Relaxed structures from a DFT study of InMe3 adsorbed on bare Cu2O(111)

They can include metastable forms and reference structures, such as a clean host or a free molecule. Learned potentials proposed many of the starting structures, and made any amorphous part.

A slab (3 C, 64 Cu, 9 H, 1 In and 32 O atoms), relaxed in r2SCAN+rVV10 with the first 48 atoms held:
109
Lattice="11.9648 0 0 -5.9824 10.3618 0 0 0 30" pbc="T T F"
O 3.5 1.739 5
O 9.482 1.739 5
O 0.509 6.92 5
O 6.491 6.92 5
Cu -1.04 2.603 5.627
Cu 4.942 2.603 5.627
Cu -4.031 7.784 5.627
Cu 1.951 7.784 5.627
Cu 3.378 0.077 5.687
Cu 9.361 0.077 5.687
Cu 2.124 2.662 5.716
Cu 8.107 2.662 5.716
Cu 0.387 5.258 5.687
Cu 6.369 5.258 5.687
Cu -0.867 7.843 5.716
Cu 5.116 7.843 5.716
O 0.505 3.472 6.111
O 6.487 3.472 6.111
O -2.486 8.653 6.111
O 3.496 8.653 6.111
Cu -2.011 4.684 6.224
Cu 3.971 4.684 6.224
Cu -5.002 9.865 6.224
Cu 0.98 9.865 6.224
O -0.15 0.395 7.472
O 5.833 0.395 7.472
O -3.141 5.576 7.472
O 2.841 5.576 7.472
Cu 0.05 3.676 7.914
Cu 6.032 3.676 7.914
Cu -2.941 8.857 7.914
Cu 3.041 8.857 7.914
Cu 1.334 1.229 8.211
Cu 4.325 1.218 8.158
Cu 7.316 1.229 8.211
Cu 10.307 1.218 8.158
Cu -1.658 6.41 8.211
Cu 1.334 6.399 8.158
Cu 4.325 6.41 8.211
Cu 7.316 6.399 8.158
Cu 2.772 3.872 8.253
Cu 8.754 3.872 8.253
Cu -0.219 9.053 8.253
Cu 5.763 9.053 8.253
O 2.842 2.11 8.836
O 8.824 2.11 8.836
O -0.149 7.291 8.836
O 5.833 7.291 8.836
O -0.244 3.9 9.742
O 2.678 8.961 9.737
O -3.266 9.104 9.727
O 5.802 3.618 9.76
Cu 1.347 4.698 10.301
Cu 7.232 4.677 10.302
Cu 4.195 9.913 10.254
Cu -0.279 2.187 10.44
Cu 4.349 4.532 10.45
Cu -1.747 4.786 10.364
Cu 2.801 7.226 10.381
Cu -3.261 7.378 10.401
Cu -4.757 9.99 10.379
Cu 5.772 1.923 10.547
Cu 1.197 9.76 10.527
Cu -1.755 9.859 10.502
Cu 8.779 1.838 10.66
Cu 2.726 2.194 10.658
Cu 5.805 7.041 10.662
Cu -0.3 7.208 10.659
O 11.655 0.44 11.016
O 2.892 5.497 11.031
O 8.692 5.636 10.99
O 5.72 0.223 11.327
Cu 8.571 4.427 12.44
Cu 5.357 9.586 12.422
O 8.84 1.43 12.475
O 2.581 2.289 12.491
O 5.848 6.737 12.496
O -0.501 7.146 12.492
Cu 1.874 5.406 12.631
Cu -2.019 8.191 12.614
Cu 2.491 0.454 12.653
Cu 4.317 2.831 12.816
Cu 7.164 7.972 12.836
Cu 7.349 2.418 12.942
Cu 10.153 2.643 12.924
Cu 0.995 3.108 12.928
Cu 6.03 4.943 12.886
Cu 1.191 7.764 12.915
Cu 2.904 9.983 12.868
Cu -0.536 5.366 12.973
Cu 4.268 7.55 12.983
Cu 5.742 0.024 13.209
O -3.466 9.106 13.325
O 5.904 3.28 13.561
O -0.551 3.698 13.647
O 2.767 8.325 13.589
H 7.327 0.368 14.83
C 6.282 0.106 15.062
In -2.14 9.58 15.135
H 3.38 1.888 15.355
H -0.787 7.229 15.372
H -2.531 6.906 15.474
H 5.886 0.945 15.643
H 1.852 1.016 15.612
H 0.386 9.578 15.693
C 2.918 1.029 15.843
C -1.73 7.57 15.803
H 3.044 1.12 16.923
H -1.661 7.526 16.89

A slab (3 C, 64 Cu, 9 H, 1 In and 32 O atoms), relaxed in r2SCAN+rVV10 with the first 48 atoms held:
109
Lattice="11.9648 0 0 -5.9824 10.3618 0 0 0 30" pbc="T T F"
O 3.5 1.739 5
O 9.482 1.739 5
O 0.509 6.92 5
O 6.491 6.92 5
Cu -1.04 2.603 5.627
Cu 4.942 2.603 5.627
Cu -4.031 7.784 5.627
Cu 1.951 7.784 5.627
Cu 3.378 0.077 5.687
Cu 9.361 0.077 5.687
Cu 2.124 2.662 5.716
Cu 8.107 2.662 5.716
Cu 0.387 5.258 5.687
Cu 6.369 5.258 5.687
Cu -0.867 7.843 5.716
Cu 5.116 7.843 5.716
O 0.505 3.472 6.111
O 6.487 3.472 6.111
O -2.486 8.653 6.111
O 3.496 8.653 6.111
Cu -2.011 4.684 6.224
Cu 3.971 4.684 6.224
Cu -5.002 9.865 6.224
Cu 0.98 9.865 6.224
O -0.15 0.395 7.472
O 5.833 0.395 7.472
O -3.141 5.576 7.472
O 2.841 5.576 7.472
Cu 0.05 3.676 7.914
Cu 6.032 3.676 7.914
Cu -2.941 8.857 7.914
Cu 3.041 8.857 7.914
Cu 1.334 1.229 8.211
Cu 4.325 1.218 8.158
Cu 7.316 1.229 8.211
Cu 10.307 1.218 8.158
Cu -1.658 6.41 8.211
Cu 1.334 6.399 8.158
Cu 4.325 6.41 8.211
Cu 7.316 6.399 8.158
Cu 2.772 3.872 8.253
Cu 8.754 3.872 8.253
Cu -0.219 9.053 8.253
Cu 5.763 9.053 8.253
O 2.842 2.11 8.836
O 8.824 2.11 8.836
O -0.149 7.291 8.836
O 5.833 7.291 8.836
O 5.751 3.947 9.736
O 2.707 8.78 9.745
O -3.205 9.13 9.739
O -0.201 3.733 9.755
Cu -1.673 4.717 10.305
Cu 7.268 4.829 10.348
Cu -4.807 9.876 10.306
Cu 1.305 9.854 10.313
Cu -0.273 1.999 10.409
Cu 5.809 2.222 10.417
Cu -3.159 7.411 10.415
Cu -1.673 9.977 10.364
Cu 1.285 4.544 10.518
Cu 2.735 7.088 10.543
Cu 4.174 9.663 10.465
Cu 4.244 4.674 10.554
Cu 8.769 1.847 10.656
Cu 3.004 2.064 10.657
Cu -0.228 7.083 10.655
Cu 5.883 7.298 10.671
O 5.839 0.468 10.982
O -3.142 5.659 10.957
O 11.601 0.279 11.079
O 2.714 5.391 11.336
O 8.72 1.561 12.489
O 3.136 2.006 12.495
Cu 8.932 4.533 12.468
O -0.364 6.776 12.472
O 5.995 7.335 12.51
Cu -0.011 9.709 12.499
Cu 0.725 0.204 12.624
Cu 1.401 2.622 12.714
Cu -0.443 4.944 12.701
Cu 4.649 3.017 12.806
Cu 6.146 5.514 12.804
Cu 4.271 7.97 12.759
Cu 10.247 2.498 12.92
Cu 7.398 2.756 12.921
Cu 1.191 7.66 12.939
Cu 2.559 10.125 12.869
Cu 3.1 0.241 13.009
Cu -1.672 7.963 12.96
Cu -4.444 8.255 12.964
Cu 2.767 5.232 13.217
O -0.158 3.277 13.452
O 6.103 3.847 13.487
O 2.694 8.45 13.515
O -2.961 8.956 13.717
H 4.162 6.061 14.727
C 3.329 5.417 15.054
In 1.088 4.185 15.195
H 2.803 2.08 15.435
H 0.072 6.713 15.406
H 3.784 4.556 15.549
H -1.258 5.54 15.532
H 1.156 1.535 15.818
C -0.235 5.762 15.842
H 2.781 6.029 15.778
C 1.883 2.335 15.963
H -0.212 5.849 16.93
H 2.1 2.425 17.029

A slab (3 C, 64 Cu, 9 H, 1 In and 32 O atoms), relaxed in r2SCAN+rVV10 with the first 48 atoms held:
109
Lattice="11.9648 0 0 -5.9824 10.3618 0 0 0 30" pbc="T T F"
O 3.5 1.739 5
O 9.482 1.739 5
O 0.509 6.92 5
O 6.491 6.92 5
Cu -1.04 2.603 5.627
Cu 4.942 2.603 5.627
Cu -4.031 7.784 5.627
Cu 1.951 7.784 5.627
Cu 3.378 0.077 5.687
Cu 9.361 0.077 5.687
Cu 2.124 2.662 5.716
Cu 8.107 2.662 5.716
Cu 0.387 5.258 5.687
Cu 6.369 5.258 5.687
Cu -0.867 7.843 5.716
Cu 5.116 7.843 5.716
O 0.505 3.472 6.111
O 6.487 3.472 6.111
O -2.486 8.653 6.111
O 3.496 8.653 6.111
Cu -2.011 4.684 6.224
Cu 3.971 4.684 6.224
Cu -5.002 9.865 6.224
Cu 0.98 9.865 6.224
O -0.15 0.395 7.472
O 5.833 0.395 7.472
O -3.141 5.576 7.472
O 2.841 5.576 7.472
Cu 0.05 3.676 7.914
Cu 6.032 3.676 7.914
Cu -2.941 8.857 7.914
Cu 3.041 8.857 7.914
Cu 1.334 1.229 8.211
Cu 4.325 1.218 8.158
Cu 7.316 1.229 8.211
Cu 10.307 1.218 8.158
Cu -1.658 6.41 8.211
Cu 1.334 6.399 8.158
Cu 4.325 6.41 8.211
Cu 7.316 6.399 8.158
Cu 2.772 3.872 8.253
Cu 8.754 3.872 8.253
Cu -0.219 9.053 8.253
Cu 5.763 9.053 8.253
O 2.842 2.11 8.836
O 8.824 2.11 8.836
O -0.149 7.291 8.836
O 5.833 7.291 8.836
O 5.737 3.913 9.735
O -3.256 9.102 9.732
O -0.239 3.688 9.753
O 2.761 8.861 9.753
Cu -1.702 4.679 10.316
Cu 7.25 4.808 10.332
Cu 1.295 9.855 10.299
Cu -1.726 9.957 10.348
Cu -0.275 1.956 10.447
Cu 5.775 2.186 10.411
Cu -3.203 7.381 10.409
Cu 1.25 4.541 10.491
Cu 4.236 4.688 10.51
Cu 2.751 7.157 10.505
Cu 4.232 9.702 10.517
Cu -4.776 9.86 10.486
Cu 8.702 1.8 10.643
Cu 2.906 2.07 10.658
Cu -0.239 7.056 10.653
Cu 5.812 7.254 10.669
O 5.802 0.427 10.959
O -3.164 5.63 10.963
O 11.65 0.268 11.241
O 2.701 5.446 11.242
Cu -0.061 9.626 12.448
O 8.551 1.451 12.46
O 2.927 2.037 12.492
Cu 1.169 2.731 12.495
Cu 8.752 4.476 12.453
O -0.385 6.726 12.468
O 5.872 7.222 12.508
Cu 4.501 2.973 12.745
Cu 2.997 0.205 12.755
Cu -0.561 4.925 12.769
Cu 5.998 5.409 12.829
Cu -4.549 8.171 12.833
Cu 10.04 2.433 12.887
Cu 7.248 2.663 12.904
Cu 4.179 7.847 12.876
Cu -1.731 7.899 12.879
Cu 2.47 10.028 12.918
Cu 0.307 0.176 13.027
Cu 1.152 7.6 12.992
Cu 2.556 5.063 13.069
O -0.385 3.231 13.437
O 5.956 3.741 13.501
O -3.051 8.925 13.507
O 2.631 8.381 13.637
H 2.696 3.701 14.425
H 1.356 0.75 14.49
H 1.493 5.165 14.577
H 11.443 0.673 14.665
C 0.466 0.851 15.149
C 2.067 4.345 15.071
In 0.304 3.031 15.562
H 0.577 0.118 15.947
H 2.677 4.774 15.863
H -1.413 4.914 16.521
H 9.755 3.329 16.567
C -1.28 3.861 16.77
H -1.055 3.778 17.833

A slab (3 C, 64 Cu, 9 H, 1 In and 32 O atoms), relaxed in r2SCAN+rVV10 with the first 48 atoms held:
109
Lattice="11.9648 0 0 -5.9824 10.3618 0 0 0 30" pbc="T T F"
O 3.5 1.739 5
O 9.482 1.739 5
O 0.509 6.92 5
O 6.491 6.92 5
Cu -1.04 2.603 5.627
Cu 4.942 2.603 5.627
Cu -4.031 7.784 5.627
Cu 1.951 7.784 5.627
Cu 3.378 0.077 5.687
Cu 9.361 0.077 5.687
Cu 2.124 2.662 5.716
Cu 8.107 2.662 5.716
Cu 0.387 5.258 5.687
Cu 6.369 5.258 5.687
Cu -0.867 7.843 5.716
Cu 5.116 7.843 5.716
O 0.505 3.472 6.111
O 6.487 3.472 6.111
O -2.486 8.653 6.111
O 3.496 8.653 6.111
Cu -2.011 4.684 6.224
Cu 3.971 4.684 6.224
Cu -5.002 9.865 6.224
Cu 0.98 9.865 6.224
O -0.15 0.395 7.472
O 5.833 0.395 7.472
O -3.141 5.576 7.472
O 2.841 5.576 7.472
Cu 0.05 3.676 7.914
Cu 6.032 3.676 7.914
Cu -2.941 8.857 7.914
Cu 3.041 8.857 7.914
Cu 1.334 1.229 8.211
Cu 4.325 1.218 8.158
Cu 7.316 1.229 8.211
Cu 10.307 1.218 8.158
Cu -1.658 6.41 8.211
Cu 1.334 6.399 8.158
Cu 4.325 6.41 8.211
Cu 7.316 6.399 8.158
Cu 2.772 3.872 8.253
Cu 8.754 3.872 8.253
Cu -0.219 9.053 8.253
Cu 5.763 9.053 8.253
O 2.842 2.11 8.836
O 8.824 2.11 8.836
O -0.149 7.291 8.836
O 5.833 7.291 8.836
O 5.737 3.831 9.749
O -3.313 8.882 9.734
O 2.804 9.147 9.738
O -0.16 3.835 9.757
Cu 4.256 4.806 10.302
Cu 1.219 9.907 10.33
Cu 5.701 2.087 10.38
Cu -1.669 4.678 10.43
Cu 1.307 4.78 10.383
Cu -3.261 7.173 10.446
Cu -1.835 9.764 10.419
Cu -0.134 2.106 10.453
Cu 7.251 4.632 10.467
Cu 2.83 7.444 10.468
Cu -4.712 9.827 10.489
Cu 4.32 9.93 10.474
Cu 2.866 1.912 10.662
Cu 8.858 2.199 10.668
Cu 5.751 7.16 10.664
Cu -0.087 7.432 10.652
O 5.632 0.335 10.977
O 2.769 5.694 11.045
O 8.771 5.454 11.143
O -0.162 0.397 11.18
O 2.917 1.727 12.5
O 8.959 2.357 12.504
Cu -1.313 3.167 12.536
O 5.646 6.993 12.496
O -0.008 7.557 12.48
Cu 6.582 0.58 12.587
Cu 3.229 4.664 12.554
Cu 0.056 5.743 12.739
Cu 1.519 2.892 12.824
Cu 4.258 8.178 12.798
Cu 7.266 2.931 12.923
Cu 7.257 7.779 12.906
Cu -1.725 8.067 12.882
Cu 1.5 8.544 12.886
Cu -3.245 10.289 12.857
Cu 8.956 0.563 12.957
Cu -0.229 0.774 13.014
Cu 4.41 2.654 13.036
Cu 5.649 5.212 12.956
Cu -2.847 5.729 12.975
O 0.158 4.024 13.379
O -3.281 8.629 13.582
O 3.013 9.238 13.57
O 5.788 3.579 13.722
H 9.014 4.282 14.42
H -2.269 5.993 14.73
C -0.368 1.22 14.864
H 10.742 1.917 15.009
C -2.431 4.958 15.122
H 0.562 1.659 15.252
In -0.435 4.163 15.421
H 11.362 0.358 15.498
H 2.122 3.706 16.01
H 8.9 5.069 16.001
C 1.303 4.042 16.646
H 1.539 5.019 17.063
H 1.145 3.327 17.451

A slab (64 Cu and 32 O atoms), relaxed in r2SCAN+rVV10 with the first 48 atoms held:
96
Lattice="11.9648 0 0 -5.9824 10.3618 0 0 0 26" pbc="T T F"
O 3.5 1.739 5
O 9.482 1.739 5
O 0.509 6.92 5
O 6.491 6.92 5
Cu -1.04 2.603 5.627
Cu 4.942 2.603 5.627
Cu -4.031 7.784 5.627
Cu 1.951 7.784 5.627
Cu 3.378 0.077 5.687
Cu 9.361 0.077 5.687
Cu 2.124 2.662 5.716
Cu 8.107 2.662 5.716
Cu 0.387 5.258 5.687
Cu 6.369 5.258 5.687
Cu -0.867 7.843 5.716
Cu 5.116 7.843 5.716
O 0.505 3.472 6.111
O 6.487 3.472 6.111
O -2.486 8.653 6.111
O 3.496 8.653 6.111
Cu -2.011 4.684 6.224
Cu 3.971 4.684 6.224
Cu -5.002 9.865 6.224
Cu 0.98 9.865 6.224
O -0.15 0.395 7.472
O 5.833 0.395 7.472
O -3.141 5.576 7.472
O 2.841 5.576 7.472
Cu 0.05 3.676 7.914
Cu 6.032 3.676 7.914
Cu -2.941 8.857 7.914
Cu 3.041 8.857 7.914
Cu 1.334 1.229 8.211
Cu 4.325 1.218 8.158
Cu 7.316 1.229 8.211
Cu 10.307 1.218 8.158
Cu -1.658 6.41 8.211
Cu 1.334 6.399 8.158
Cu 4.325 6.41 8.211
Cu 7.316 6.399 8.158
Cu 2.772 3.872 8.253
Cu 8.754 3.872 8.253
Cu -0.219 9.053 8.253
Cu 5.763 9.053 8.253
O 2.842 2.11 8.836
O 8.824 2.11 8.836
O -0.149 7.291 8.836
O 5.833 7.291 8.836
O 5.726 3.734 9.737
O -0.23 3.794 9.744
O -3.259 8.965 9.739
O 2.73 8.968 9.727
Cu -1.729 4.69 10.346
Cu 1.308 4.702 10.275
Cu 7.219 4.691 10.299
Cu 1.226 9.906 10.271
Cu 4.252 9.9 10.255
Cu 5.745 2.016 10.45
Cu -0.253 2.072 10.439
Cu 4.253 4.604 10.442
Cu -3.223 7.237 10.43
Cu 2.768 7.241 10.402
Cu -1.769 9.837 10.426
Cu -4.728 9.878 10.421
Cu 8.741 1.755 10.666
Cu 2.725 1.976 10.665
Cu -0.273 7.025 10.67
Cu 5.827 7.034 10.669
O 5.72 0.296 11.131
O 11.701 0.35 11.102
O 2.793 5.526 11.097
O 8.729 5.497 11.06
Cu 8.634 4.022 12.26
Cu 0.136 9.248 12.345
O 8.691 1.069 12.432
Cu 5.378 9.328 12.359
O 2.614 1.86 12.507
O -0.413 6.563 12.487
O 5.891 6.616 12.489
Cu 2.055 4.684 12.637
Cu 2.67 0.034 12.76
Cu 4.255 2.645 12.808
Cu 6.002 4.802 12.82
Cu -1.805 7.736 12.795
Cu 7.301 7.763 12.801
Cu 7.261 2.154 12.873
Cu 2.719 9.63 12.894
Cu 10.069 2.181 12.954
Cu 1.009 2.563 13.018
Cu -0.443 4.787 12.982
Cu 1.216 7.243 13.012
Cu 4.275 7.327 12.986
O -3.224 8.698 13.343
O 5.871 3.126 13.456
O 2.733 7.974 13.642
O -0.559 3.13 13.689

The free adsorbate (3 C, 9 H and 1 In atoms), relaxed in r2SCAN+rVV10:
13
pbc="F F F"
In -0.019 -0.012 0.005
C -1.643 1.423 0.07
H -2.617 0.937 0.094
H -1.598 2.077 -0.803
H -1.544 2.053 0.955
C 2.022 0.713 -0.128
H 2.145 1.641 0.43
H 2.735 -0.023 0.241
H 2.263 0.921 -1.173
C -0.396 -2.147 0.063
H -0.059 -2.55 1.021
H -1.455 -2.376 -0.054
H 0.166 -2.656 -0.721
